Relaxed surfaces of NbTi2Te6 (P-31m)

Miller indices refer to the conventional cell with roughly a = 6.5 Å, c = 6.8 Å. A slab's termination, or an adsorbate's site, needn't be the most stable one. Unless it was free, the lattice is the bulk crystal's, which may come from another functional.

A (0001) slab (2 Nb, 12 Te and 4 Ti atoms), relaxed in r2SCAN+D4:
18
Lattice="6.5099 0 0 -3.2549 5.6377 0 0 0 25.0268" pbc="T T F"
Te 4.315 0 7.381
Te 1.097 1.901 7.381
Te -2.157 3.737 7.381
Nb 0 0 9.143
Ti 3.255 1.879 9.124
Ti 0 3.758 9.124
Te 2.201 0 10.859
Te -1.101 1.906 10.859
Te 2.154 3.731 10.859
Te 4.308 0 14.168
Te 1.101 1.906 14.168
Te -2.154 3.731 14.168
Nb 0 0 15.884
Ti 3.255 1.879 15.902
Ti 0 3.758 15.902
Te 2.195 0 17.645
Te -1.097 1.901 17.645
Te 2.157 3.737 17.645
